Relaxed structures from a DFT study of these cases:
- an O vacancy with added 2 H near the interface of amorphous Al2O3 on amorphous InGaZnO4
- an O vacancy near the interface of amorphous Al2O3 on amorphous InGaZnO4

They can include metastable forms and reference structures, such as a clean host or a free molecule. Learned potentials proposed many of the starting structures, and made any amorphous part.

A periodic cell (Al52Ga20H2In20O157Zn20, charge +2), relaxed in r2SCAN:
271
Lattice="11 0 0 0 11 0 0 0 25.6374" pbc="T T T"
O 7.512 9.4 0.091
O 0.627 10.113 0.127
In 2.546 3.869 0.438
In 9.498 9.818 0.421
O 5.788 7.125 0.67
Zn 3.49 0.556 0.752
Zn 6.452 10.715 0.859
Ga 5.633 5.211 1.044
In 3.684 7.52 1.045
O 5.721 3.104 1.099
H 8.895 7.003 1.136
O 1.498 7.825 1.128
O 3.796 5.367 1.223
O 9.197 6.128 1.396
In 0.295 6.209 1.422
Zn 10.775 3.029 1.517
O 0.03 1.104 1.559
O 8.893 3.518 1.616
O 3.422 9.789 1.567
O 2.93 2.19 1.7
Zn 1.538 9.653 1.874
O 0.915 4.372 2.284
O 8.804 10.502 2.306
O 5.637 0.24 2.45
Ga 5.856 2.09 2.569
Zn 8.285 5.162 2.813
O 6.338 5.391 2.836
Ga 10.343 0.211 3.019
O 4.297 7.63 3.094
H 9.404 7.906 3.171
O 7.375 1.864 3.536
Ga 2.826 2.045 3.517
O 0.449 9.748 3.474
O 0.905 6.711 3.605
In 4.23 9.817 3.554
Zn 8.973 2.74 3.773
O 4.636 2.621 3.892
O 2.855 0.327 4.091
Zn 4.945 4.641 4.05
Ga 1.28 4.83 4.05
Ga 10.631 8.058 4.081
In 7.37 10.814 4.097
Zn 2.8 7.099 4.218
O 9.38 4.503 4.282
In 6.043 7.234 4.326
O 10.213 1.358 4.423
O 6.03 9.297 4.436
O 1.661 2.988 4.559
O 3.151 5.192 4.556
O 2.902 8.797 5.108
Zn 1.589 10.221 5.067
O 7.849 6.825 5.199
O 8.772 10.016 5.433
O 6.189 4.108 5.52
Ga 5.555 2.373 5.618
O 6.498 0.852 5.832
Zn 0.096 3.038 5.856
O 0.826 4.979 5.925
O 10.728 8.211 5.89
In 8.307 4.91 6.029
O 4.986 6.775 6.132
In 9.728 0.562 6.408
In 2.736 4.091 6.456
O 3.981 2.303 6.621
In 8.662 8.21 6.649
O 9.386 2.688 6.69
Zn 0.293 6.573 6.845
O 0.826 10.817 6.754
In 3.853 8.287 6.939
Zn 2.566 0.971 7.223
O 4.11 10.4 7.287
O 1.353 2.646 7.362
Zn 5.649 5.446 7.435
O 9.438 6.283 7.436
O 1.763 7.697 7.645
In 6.326 10.83 7.628
O 7.039 8.841 7.824
O 7.377 4.48 7.853
Ga 0.79 9.299 7.874
O 4.011 4.505 8.038
O 8.445 0.439 8.082
In 8.073 2.568 8.458
O 6.052 1.882 8.562
Ga 4.383 2.726 8.597
O 10.106 9.057 8.638
In 0.329 3.102 9.136
Zn 8.521 5.535 9.063
O 4.188 8.346 9.055
O 3.295 1.188 9.15
Ga 3.863 10.239 9.191
O 5.923 6.157 9.312
O 1.936 9.785 9.333
O 10.958 1.121 9.622
O 9.421 3.785 9.601
Zn 2.277 7.644 9.615
In 6.297 8.191 9.688
O 5.679 10.426 9.783
In 9.348 10.905 9.934
O 1.882 3.956 10.096
Zn 1.644 0.462 10.229
O 8.34 7.083 10.249
Ga 10.014 7.902 10.163
O 4.623 3.423 10.411
Ga 4.737 5.299 10.403
O 0.525 6.931 10.393
Zn 6.103 1.271 10.525
O 8.05 1.487 10.537
O 3.236 6.433 10.797
Ga 3.002 2.987 11.294
O 9.787 9.392 11.301
In 1.339 5.387 11.643
In 9.131 2.803 11.736
O 2.192 1.419 11.759
O 3.372 9.389 11.841
O 5.899 8.531 11.948
Zn 7.562 6.289 11.986
Ga 4.245 7.546 11.996
O 10.936 3.719 12.1
O 5.475 5.964 12.06
O 5.21 1.259 12.219
O 8.137 4.533 12.401
Zn 4.988 10.363 12.399
O 2.914 4.239 12.6
O 10.138 1.135 12.81
Ga 0.959 1.298 13.11
Ga 9.81 8.942 13.095
O 8.31 7.762 13.209
Ga 2.282 9.132 13.335
O 0.557 8.257 13.409
Zn 4.406 4.947 13.48
O 3.267 7.362 13.516
Ga 5.94 2.05 13.677
O 0.64 5.57 13.674
O 7.802 2.195 13.756
Ga 6.704 8.459 13.762
Al 10.975 3.982 13.858
O 1.497 10.756 13.938
O 5.896 3.846 14.037
Al 7.761 4.077 14.069
O 6.25 10.213 14.05
O 0.987 2.635 14.347
O 9.491 9.936 14.583
Al 0.668 6.97 14.651
In 9.306 1.064 14.807
O 9.478 3.865 14.834
O 7.474 5.594 15.045
O 3.113 9.251 15.107
O 5.757 7.634 15.222
Al 3.664 7.529 15.329
O 5.322 1.464 15.361
O 4.152 5.719 15.368
O 10.22 7.23 15.594
Al 1.936 10.441 15.675
Al 6.184 10.944 15.656
O 3.066 3.417 15.846
O 1.991 6.782 15.756
Al 5.848 5.702 15.855
Al 8.668 6.482 16.049
Al 9.836 8.967 16.037
Al 1.387 2.547 16.111
Al 2.491 5.069 16.115
O 7.827 0.296 16.223
O 2.222 1.014 16.304
O 10.53 1.888 16.447
Al 4.601 2.774 16.399
O 0.696 4.276 16.432
O 8.209 8.238 16.371
O 0.456 9.664 16.396
Al 9.849 3.594 16.689
O 5.756 4.105 16.795
O 5.545 9.776 16.799
Al 6.526 8.235 16.925
O 8.082 2.794 17.208
O 8.929 5.146 17.206
O 3.981 7.698 17.277
O 6.653 6.404 17.386
Al 7.306 4.302 17.624
O 2.711 10.17 17.697
Al 7.911 1.148 17.768
Al 4.192 9.342 17.829
O 4.286 1.915 17.897
O 2.604 5.238 17.878
Al 2.623 1.049 18.139
O 1.527 2.536 18.122
Al 0.971 9.573 18.108
Al 2.768 6.903 18.319
Al 1.135 4.329 18.481
O 10.263 3.485 18.574
O 1.39 7.941 18.592
O 10.195 9.067 18.6
O 6.497 0.536 18.664
Al 10.887 1.795 18.713
O 6.773 8.514 18.712
O 9.321 0.81 18.772
O 0.849 0.188 18.887
O 0.102 5.73 18.931
Al 7.228 6.803 19.133
O 7.489 4.689 19.347
Al 9.46 5.023 19.299
Al 10.702 7.42 19.303
Al 5.091 1.484 19.423
O 8.946 6.812 19.403
O 4.575 9.352 19.617
Al 9.496 10.296 19.657
Al 6.405 9.971 19.772
O 3.372 0.847 19.873
O 3.527 6.756 19.91
O 1.892 4.261 20.262
O 5.995 6.385 20.347
O 5.942 2.795 20.4
O 0.429 1.908 20.529
O 8.009 10.161 20.52
Al 6.144 4.621 20.726
Al 4.878 7.759 20.696
Al 0.959 0.203 20.763
O 5.591 0.322 20.909
O 2.054 9.769 20.881
Al 3.751 10.424 20.943
Al 2.99 5.458 20.964
O 0.129 7.456 21.029
O 9.732 4.729 21.096
O 10.438 10.366 21.11
Al 1.346 3.055 21.423
O 6.222 8.746 21.458
O 4.409 4.573 21.609
Al 6.51 1.67 21.699
Al 1.708 8.144 21.749
Al 0.168 5.773 21.851
O 3.666 8.274 21.966
O 1.953 6.306 22.102
Al 7.645 9.494 22.098
O 8.218 2.125 22.214
Al 8.763 3.878 22.298
O 7.162 4.7 22.266
O 2.747 2.411 22.36
O 0.622 4.055 22.637
O 0.963 0.431 22.651
O 3.853 10.889 22.764
Al 4.153 3.34 22.855
Al 10.659 10.137 22.853
O 9.112 9.009 22.97
O 5.576 2.268 23.098
O 7.07 10.963 23.101
Al 2.496 0.895 23.264
O 0.823 8.806 23.267
O 10.331 6.067 23.399
O 5.164 6.463 23.623
Al 4.167 7.856 23.577
Al 8.334 1.146 23.73
Al 6.67 5.681 23.658
Al 5.336 10.736 23.71
Al 9.451 7.471 23.841
O 9.243 3.835 24.054
O 7.732 7.049 24.141
Al 0.005 4.345 24.241
O 5.378 9.049 24.215
O 9.834 0.304 24.282
O 4.062 3.427 24.624
O 2.893 8.016 24.741
O 2.255 0.953 24.96
Al 5.616 2.474 25.006
Al 1.145 8.451 25.009
O 7.473 1.928 25.057
O 6.72 4.645 25.13
Al 6.577 8.053 25.074
O 5.176 0.674 25.235
O 0.37 2.781 25.243
O 10.276 7.979 25.331
Al 0.533 0.974 25.427
O 1.066 5.247 25.352
Ga 8.201 3.571 25.585

A periodic cell (Al52Ga20H2In20O157Zn20, charge +2), relaxed in r2SCAN:
271
Lattice="11 0 0 0 11 0 0 0 25.6374" pbc="T T T"
Ga 8.334 3.757 0.097
O 7.508 9.513 0.152
O 0.571 10.027 0.225
In 2.603 3.921 0.436
In 9.482 9.741 0.548
Zn 6.671 0.14 0.674
O 5.774 7.119 0.667
Zn 3.652 0.507 0.765
O 8.931 5.513 0.906
In 10.899 6.138 0.916
Ga 5.682 5.224 1.065
In 3.675 7.488 1.109
O 5.769 3.184 1.15
O 1.37 7.647 1.231
O 3.833 5.366 1.307
O 2.994 2.214 1.628
Zn 10.906 2.983 1.62
O 3.377 9.671 1.565
O 0.283 1.064 1.713
O 8.967 3.045 1.703
Zn 1.532 9.594 1.923
O 5.434 0.32 2.14
O 0.789 4.609 2.197
O 8.92 10.504 2.455
Ga 5.783 2.067 2.555
Zn 8.402 5.086 2.708
H 1.417 7.08 2.745
O 6.437 5.426 2.852
H 9.691 7.56 2.966
Ga 10.456 0.258 3.141
O 4.412 7.625 3.128
Ga 2.855 1.99 3.427
O 0.475 9.705 3.544
In 4.36 9.826 3.469
O 7.182 1.8 3.701
Zn 8.855 2.646 3.651
O 1.252 6.866 3.707
O 4.617 2.612 3.906
Ga 1.377 4.84 3.931
O 2.906 0.279 4.023
Zn 5.049 4.613 4.017
Ga 10.695 8.016 4.069
In 6.215 7.286 4.243
O 6.228 9.364 4.237
O 1.594 2.958 4.3
O 9.294 4.405 4.287
In 7.617 10.845 4.377
O 10.094 1.371 4.539
O 3.222 5.091 4.519
Zn 3.206 7.027 4.55
Zn 1.722 10.127 5.062
O 7.956 6.916 5.233
O 3.134 8.834 5.184
O 6.214 4.091 5.534
Ga 5.653 2.313 5.571
Zn 0.066 2.872 5.623
O 0.83 4.91 5.77
O 10.785 8.073 5.846
O 8.946 10.071 5.762
O 6.604 0.838 6.017
In 8.31 4.97 6.009
O 5.016 6.761 6.021
In 2.741 3.976 6.338
O 4.052 2.239 6.563
Zn 0.362 6.459 6.811
In 8.767 8.2 6.793
O 0.982 10.685 6.763
In 9.925 0.47 6.965
In 4.041 8.287 7.033
O 1.417 2.522 7.145
O 9.667 2.6 7.056
Zn 2.693 0.858 7.156
Zn 5.629 5.361 7.368
O 9.509 6.196 7.444
O 4.202 10.369 7.422
O 1.873 7.57 7.614
O 7.411 4.463 7.825
O 6.977 8.774 7.831
Ga 0.895 9.155 7.848
In 6.366 10.824 7.816
O 3.956 4.471 7.954
O 8.379 0.388 8.425
In 8.02 2.574 8.546
Ga 4.327 2.703 8.533
O 10.169 8.894 8.477
O 6.002 1.905 8.615
In 0.215 3.074 8.788
O 3.259 1.173 9.112
Zn 8.544 5.519 9.061
O 4.219 8.294 9.147
O 10.871 1.008 9.221
O 5.881 6.089 9.257
Ga 3.848 10.18 9.332
O 1.937 9.706 9.351
Zn 2.253 7.535 9.604
O 9.442 3.827 9.664
In 6.324 8.117 9.714
Zn 1.547 0.504 9.995
O 1.653 3.895 10.013
O 5.637 10.442 9.954
Ga 9.991 7.929 10.09
O 8.31 7.083 10.225
In 9.327 0.211 10.417
O 4.497 3.401 10.367
Ga 4.693 5.266 10.368
O 0.468 6.911 10.383
Zn 5.963 1.422 10.57
O 7.892 1.757 10.649
O 3.178 6.351 10.8
Ga 2.84 2.983 11.184
O 9.731 9.365 11.261
O 2.082 1.375 11.594
In 1.188 5.316 11.624
In 9.134 3.028 11.727
O 3.41 9.356 11.775
O 5.421 5.906 12.032
Zn 7.511 6.37 12.007
Ga 4.219 7.494 11.971
O 5.917 8.443 11.98
O 5.143 1.246 12.276
O 10.972 3.627 12.312
Zn 5.063 10.328 12.288
O 10.067 0.999 12.352
O 8.128 4.657 12.474
O 2.8 4.163 12.574
Ga 0.837 1.248 12.912
Ga 9.802 8.962 13.069
O 8.307 7.8 13.248
Ga 2.289 9.139 13.262
Zn 4.34 4.849 13.43
O 0.538 8.289 13.377
O 3.235 7.382 13.49
O 0.535 5.609 13.636
Ga 5.953 2.016 13.689
O 7.826 2.196 13.735
Ga 6.687 8.469 13.802
O 1.475 10.76 13.818
O 5.878 3.821 14.023
Al 0.018 3.99 14.11
Al 7.72 4.098 14.095
O 6.263 10.226 14.058
O 0.652 2.308 14.38
O 9.516 10.036 14.535
Al 0.632 7.004 14.613
In 9.328 1.15 14.823
O 9.382 3.811 14.894
O 7.436 5.619 15.062
O 3.065 9.265 15.078
O 5.716 7.638 15.236
O 4.106 5.711 15.316
Al 3.612 7.539 15.305
O 5.34 1.474 15.385
O 10.191 7.288 15.572
Al 1.874 10.465 15.564
O 1.952 6.787 15.716
Al 6.193 10.951 15.673
O 3.029 3.386 15.759
Al 5.796 5.742 15.842
O 0.655 4.25 15.99
Al 2.432 5.053 16.034
Al 8.644 6.528 16.038
Al 9.806 9.03 15.997
Al 1.353 2.503 16.079
O 7.839 0.342 16.233
O 2.197 0.988 16.292
O 8.174 8.294 16.333
Al 4.578 2.792 16.378
O 0.43 9.709 16.367
O 10.483 1.899 16.59
Al 9.764 3.605 16.719
O 5.712 4.146 16.785
O 5.525 9.78 16.801
Al 6.508 8.252 16.94
O 8.928 5.198 17.206
O 8.041 2.855 17.272
O 3.94 7.694 17.263
O 6.641 6.424 17.391
Al 7.258 4.387 17.627
O 2.713 10.187 17.743
Al 7.888 1.187 17.789
O 2.476 5.229 17.808
Al 4.172 9.336 17.837
O 4.262 1.955 17.888
O 1.521 2.6 18.044
Al 2.611 1.059 18.126
Al 0.967 9.607 18.08
Al 2.717 6.892 18.296
O 10.307 3.559 18.545
Al 10.861 1.811 18.63
O 1.358 7.959 18.551
O 10.194 9.121 18.609
O 6.467 0.555 18.651
Al 1.164 4.317 18.663
O 6.756 8.537 18.72
O 9.286 0.857 18.811
O 0.841 0.229 18.852
O 0.138 5.75 19.034
Al 7.22 6.832 19.157
O 7.474 4.773 19.348
Al 9.455 5.073 19.303
Al 10.703 7.47 19.318
Al 5.086 1.538 19.419
O 8.953 6.859 19.376
O 4.559 9.374 19.637
Al 9.482 10.333 19.675
Al 6.385 10.002 19.785
O 3.355 0.91 19.872
O 3.494 6.759 19.89
O 1.983 4.216 20.293
O 5.966 2.844 20.381
O 5.978 6.436 20.373
O 0.454 1.944 20.468
O 7.992 10.168 20.524
Al 0.95 0.233 20.746
Al 4.842 7.791 20.729
Al 6.147 4.667 20.755
O 5.59 0.385 20.902
O 2.053 9.797 20.879
Al 3.741 10.49 20.924
Al 2.988 5.492 21.003
O 0.102 7.526 21.047
O 9.703 4.749 21.076
O 10.426 10.414 21.125
Al 1.38 3.016 21.439
O 6.178 8.809 21.495
O 4.412 4.605 21.612
Al 6.533 1.725 21.704
Al 1.684 8.174 21.769
Al 0.099 5.807 21.859
O 3.616 8.229 22.012
O 1.88 6.3 22.096
Al 7.628 9.543 22.12
O 8.236 2.168 22.232
Al 8.776 3.931 22.339
O 7.183 4.773 22.283
O 2.761 2.427 22.433
O 0.973 0.489 22.628
O 0.564 4.016 22.583
O 3.865 10.895 22.735
Al 4.17 3.387 22.874
Al 10.65 10.194 22.88
O 9.097 9.043 22.984
O 7.082 0.019 23.115
O 5.638 2.403 23.079
Al 2.51 0.876 23.297
O 10.173 6.067 23.34
O 0.828 8.861 23.305
O 5.071 6.417 23.625
Al 4.141 7.852 23.633
Al 6.617 5.718 23.682
Al 5.344 10.75 23.696
Al 8.382 1.228 23.786
Al 9.354 7.481 23.818
O 9.296 3.703 24.09
Al 0.067 4.072 24.225
O 7.638 7.124 24.154
O 9.861 0.301 24.321
O 5.348 9.068 24.262
O 4.085 3.495 24.635
O 2.854 7.976 24.817
O 2.291 0.748 24.995
Al 5.712 2.637 24.987
Al 1.131 8.442 25.031
O 5.186 0.804 25.117
O 6.687 4.556 25.067
O 7.515 1.935 25.166
O 1.099 5.152 25.172
Al 6.581 8.149 25.172
O 0.462 2.664 25.302
O 10.256 7.904 25.323
Al 0.613 0.883 25.542

A periodic cell (Al52Ga20H2In20O157Zn20, charge +2), relaxed in r2SCAN:
271
Lattice="11 0 0 0 11 0 0 0 25.6374" pbc="T T T"
O 7.525 9.424 0.086
O 0.614 10.091 0.111
In 2.599 3.925 0.427
In 9.507 9.804 0.425
O 5.826 7.165 0.712
Zn 3.514 0.568 0.753
Zn 6.499 10.77 0.854
In 3.701 7.535 1.045
O 5.753 3.129 1.095
Ga 5.707 5.247 1.09
H 8.833 6.907 1.122
O 1.506 7.826 1.138
O 3.856 5.393 1.223
In 0.26 6.226 1.401
Zn 10.929 3.026 1.477
O 0.167 1.094 1.573
O 9.047 3.389 1.552
O 9.157 6.108 1.553
O 3.413 9.806 1.567
O 2.975 2.227 1.673
Zn 1.528 9.674 1.87
O 0.974 4.426 2.268
O 8.815 10.594 2.275
O 5.646 0.268 2.442
Ga 5.829 2.123 2.571
O 6.341 5.441 2.9
Ga 10.353 0.291 3.017
O 4.253 7.665 3.099
H 9.386 7.988 3.181
Zn 8.323 5.715 3.27
Ga 2.821 2.075 3.486
Zn 8.911 2.877 3.464
O 0.438 9.8 3.481
In 4.229 9.848 3.544
O 7.315 1.94 3.594
O 0.859 6.746 3.608
O 4.614 2.66 3.894
Ga 1.276 4.865 4.046
O 2.858 0.359 4.073
Zn 4.934 4.67 4.073
Ga 10.63 8.128 4.082
In 7.368 10.869 4.08
Zn 2.746 7.137 4.201
O 9.412 4.486 4.343
In 5.967 7.267 4.338
O 10.127 1.46 4.396
O 6.04 9.322 4.407
O 1.652 3.011 4.52
O 3.136 5.236 4.573
O 7.863 6.744 5.035
O 2.883 8.825 5.109
Zn 1.599 10.274 5.065
O 8.765 10.025 5.401
Ga 5.538 2.373 5.61
O 6.156 4.118 5.568
Zn 0.019 3.038 5.734
O 6.47 0.846 5.83
O 0.801 4.979 5.915
O 10.685 8.208 5.899
In 8.296 4.787 6.084
O 5.001 6.804 6.157
In 9.68 0.6 6.383
In 2.692 4.066 6.44
O 3.959 2.291 6.614
In 8.625 8.194 6.6
O 0.776 10.815 6.736
O 9.381 2.72 6.771
Zn 0.243 6.556 6.833
In 3.802 8.279 6.944
Zn 2.53 0.968 7.217
O 1.295 2.616 7.284
O 4.074 10.393 7.283
Zn 5.611 5.42 7.433
O 9.362 6.27 7.399
O 1.717 7.685 7.634
In 6.291 10.811 7.613
O 7.003 8.809 7.771
Ga 0.741 9.291 7.848
O 7.329 4.451 7.901
O 3.964 4.494 8.023
O 8.407 0.423 8.066
In 8.034 2.544 8.507
O 6.014 1.857 8.569
Ga 4.354 2.716 8.584
O 10.066 9.043 8.631
In 0.276 3.09 9.047
O 3.258 1.179 9.141
Zn 8.484 5.527 9.073
O 4.145 8.34 9.053
Ga 3.825 10.232 9.187
O 5.875 6.152 9.303
O 1.891 9.778 9.313
O 10.918 1.12 9.601
O 9.397 3.787 9.617
Zn 2.232 7.642 9.61
In 6.265 8.179 9.664
O 5.661 10.397 9.758
In 9.324 10.885 9.913
O 1.816 3.929 10.061
Zn 1.598 0.459 10.211
O 8.298 7.083 10.239
Ga 9.978 7.896 10.158
O 4.579 3.416 10.393
Ga 4.694 5.29 10.397
O 0.481 6.914 10.376
Zn 6.075 1.238 10.521
O 8.028 1.469 10.539
O 3.195 6.427 10.789
Ga 2.949 2.977 11.258
O 9.763 9.384 11.295
In 1.296 5.366 11.621
O 2.167 1.401 11.743
In 9.123 2.794 11.732
O 3.352 9.383 11.828
O 5.876 8.517 11.946
O 5.442 5.95 12.049
Zn 7.527 6.277 11.982
Ga 4.22 7.535 11.986
O 10.919 3.708 12.115
O 5.2 1.238 12.217
O 8.12 4.526 12.394
Zn 4.967 10.345 12.411
O 2.887 4.23 12.566
O 10.125 1.123 12.806
Ga 0.945 1.29 13.104
Ga 9.793 8.933 13.089
O 8.294 7.751 13.201
Ga 2.268 9.127 13.328
O 0.543 8.252 13.399
Zn 4.377 4.921 13.469
O 3.251 7.361 13.511
Ga 5.93 2.04 13.669
O 0.635 5.563 13.67
O 7.792 2.189 13.751
Ga 6.688 8.448 13.755
Al 10.969 3.976 13.868
O 1.487 10.751 13.935
O 5.88 3.836 14.027
O 6.241 10.202 14.05
Al 7.749 4.069 14.062
O 0.981 2.624 14.346
Al 0.664 6.965 14.641
O 9.483 9.927 14.579
In 9.299 1.058 14.802
O 9.467 3.857 14.834
O 7.465 5.584 15.041
O 3.108 9.247 15.101
O 5.749 7.624 15.22
Al 3.655 7.524 15.323
O 5.317 1.456 15.356
O 4.142 5.711 15.356
O 10.215 7.222 15.584
Al 1.93 10.435 15.669
Al 6.181 10.937 15.654
O 3.061 3.41 15.839
Al 5.838 5.696 15.848
O 1.983 6.778 15.752
Al 8.664 6.473 16.042
Al 9.832 8.958 16.03
Al 1.383 2.538 16.108
Al 2.483 5.063 16.107
O 7.824 0.293 16.22
O 2.22 1.006 16.302
O 10.525 1.88 16.445
Al 4.597 2.768 16.393
O 0.691 4.268 16.424
O 8.205 8.227 16.369
O 0.452 9.655 16.393
Al 9.842 3.585 16.689
O 5.751 4.099 16.788
O 5.545 9.768 16.798
Al 6.523 8.225 16.924
O 8.078 2.791 17.211
O 8.928 5.141 17.204
O 3.978 7.692 17.27
O 6.647 6.394 17.385
Al 7.3 4.302 17.622
O 2.711 10.164 17.697
Al 7.913 1.144 17.766
Al 4.191 9.335 17.827
O 4.287 1.909 17.893
O 2.601 5.232 17.869
Al 2.625 1.042 18.135
O 1.526 2.527 18.116
Al 0.97 9.565 18.104
Al 2.768 6.896 18.315
Al 1.138 4.321 18.48
O 10.264 3.478 18.572
O 1.39 7.934 18.591
O 10.196 9.061 18.601
O 6.5 0.531 18.66
Al 10.889 1.788 18.714
O 6.772 8.505 18.711
O 9.323 0.804 18.772
O 0.849 0.178 18.887
O 0.107 5.72 18.941
Al 7.23 6.795 19.132
O 7.487 4.688 19.346
Al 9.461 5.015 19.298
Al 10.703 7.413 19.303
Al 5.096 1.483 19.42
O 8.949 6.805 19.398
O 4.578 9.347 19.617
Al 9.503 10.29 19.657
Al 6.411 9.966 19.769
O 3.374 0.845 19.87
O 3.536 6.749 19.902
O 1.914 4.245 20.251
O 5.946 2.794 20.402
O 6.003 6.383 20.355
O 0.438 1.9 20.527
O 8.015 10.15 20.518
Al 6.152 4.62 20.736
Al 4.882 7.754 20.695
Al 0.966 0.193 20.762
O 5.598 0.32 20.9
O 2.064 9.76 20.887
Al 3.761 10.424 20.936
Al 2.996 5.452 20.958
O 0.127 7.456 21.03
O 9.728 4.723 21.093
O 10.443 10.361 21.112
Al 1.362 3.047 21.416
O 6.223 8.746 21.462
O 4.418 4.578 21.614
Al 6.52 1.663 21.695
Al 1.711 8.133 21.75
Al 0.165 5.768 21.843
O 3.671 8.248 21.971
O 1.95 6.297 22.09
Al 7.651 9.491 22.1
O 8.225 2.124 22.208
Al 8.771 3.875 22.307
O 7.169 4.701 22.285
O 2.758 2.404 22.363
O 0.975 0.421 22.65
O 0.633 4.054 22.618
Al 4.167 3.335 22.849
O 3.87 10.879 22.753
Al 10.666 10.134 22.857
O 9.12 9.01 22.98
O 5.584 2.26 23.094
O 7.08 10.965 23.096
Al 2.513 0.88 23.255
O 0.817 8.788 23.275
O 10.324 6.054 23.39
Al 4.183 7.853 23.582
Al 8.347 1.151 23.728
Al 6.694 5.685 23.683
O 5.185 6.465 23.668
Al 5.348 10.741 23.71
Al 9.465 7.468 23.839
O 9.268 3.803 24.058
Al 0.028 4.316 24.229
O 7.746 7.065 24.152
O 5.384 9.055 24.22
O 9.845 0.307 24.28
O 4.09 3.44 24.616
O 2.902 8.007 24.743
O 2.285 0.891 24.95
Al 5.632 2.478 25.006
Al 1.156 8.434 25.014
O 7.473 1.93 25.05
Al 6.588 8.07 25.083
O 5.19 0.683 25.234
O 0.449 2.758 25.196
O 6.789 4.681 25.172
O 1.06 5.25 25.345
Al 0.568 0.954 25.41
O 10.275 7.931 25.36
Ga 8.234 3.557 25.61
